Relaxed structures from a DFT study of the aqueous cleavage of the Si-O bond of Si(OH)2F-OSiH3 (a cluster model of SiO2) by water (helped by NH3); 3 further explicit waters

They can include metastable forms and fragments. Learned potentials proposed many of the starting structures.

The reactants' complex (1 F, 16 H, 1 N, 7 O and 2 Si atoms, singlet), relaxed in B3LYP-D4 in a continuum of water:
27
pbc="F F F"
O 1.38 -0.963 0.146
Si 1.402 -0.558 1.671
O 0.101 -1.023 2.552
F 2.624 -1.283 2.469
O 1.659 1.042 1.927
Si 2.173 2.465 1.289
O 0.497 0.754 -1.602
N -0.812 -2.313 -0.678
O -2.235 -0.633 1.208
O -1.599 1.651 -0.099
O -1.043 -0.871 -3.175
H -0.433 -0.226 -2.74
H -0.787 -0.888 2.135
H 1.01 3.348 1.037
H 2.902 2.238 0.017
H 3.08 3.119 2.263
H 0.925 0.118 -0.94
H 0.109 -1.888 -0.35
H -0.993 -1.987 -1.648
H -1.554 -1.954 -0.055
H -0.783 -3.336 -0.645
H -2.095 0.232 0.738
H -3.064 -0.543 1.7
H -2.281 1.984 -0.7
H -0.838 1.402 -0.682
H -0.54 -1.23 -3.921
H 1.197 1.345 -1.915

The products' complex (1 F, 16 H, 1 N, 7 O and 2 Si atoms, singlet), relaxed in B3LYP-D4 in a continuum of water:
27
pbc="F F F"
O -1.505 0.402 -1.583
Si -0.317 -0.457 -2.304
O 0.202 -1.679 -1.391
F -0.921 -1.097 -3.659
O -0.064 -1.471 1.133
Si 0.299 -2.673 2.155
O -2.498 -0.629 0.62
N -0.606 2.617 -0.058
O 1.1 0.857 1.257
O 0.844 0.541 -2.84
O 2.6 1.298 -0.979
H -1.983 -0.017 -0.802
H 0.113 -1.626 -0.366
H -0.92 -3.258 2.792
H 1.009 -3.798 1.474
H 1.186 -2.213 3.266
H -1.612 -1.008 0.91
H -3.083 -1.393 0.508
H 2.793 2.248 -1
H -1.336 3.07 0.502
H -0.074 3.334 -0.562
H 1.468 0.989 2.143
H -1.037 1.953 -0.735
H 0.665 -0.059 1.258
H 1.515 0.864 -2.174
H 2.13 1.148 -0.12
H 0.035 2.059 0.557

An intermediate (1 F, 16 H, 1 N, 7 O and 2 Si atoms, singlet), relaxed in B3LYP-D4 in a continuum of water:
27
pbc="F F F"
O 0.534 -2.986 -0.06
Si -0.404 -1.73 0.544
O -0.323 -1.318 2.184
F -1.68 -2.879 0.924
O 0.779 -0.554 0.149
Si 2.389 -0.379 0.186
O -0.01 1.326 2.77
N -1.071 1.869 0.177
O 0.712 2.258 -2.021
O -0.411 -0.104 -2.862
O -1.509 -0.9 -0.452
H 0.112 -3.853 0.023
H -0.95 -1.804 2.74
H 3.016 -0.792 -1.1
H 3.019 -1.179 1.273
H 2.725 1.05 0.417
H 0.936 1.507 2.882
H -0.07 0.35 2.616
H -1.858 2.523 0.201
H -0.379 2.17 -0.542
H -0.625 1.811 1.119
H 0.334 1.441 -2.433
H 0.501 2.974 -2.638
H -1.127 -0.017 -3.509
H -0.849 -0.406 -2.031
H -2.392 -1.296 -0.478
H -1.398 0.918 -0.081
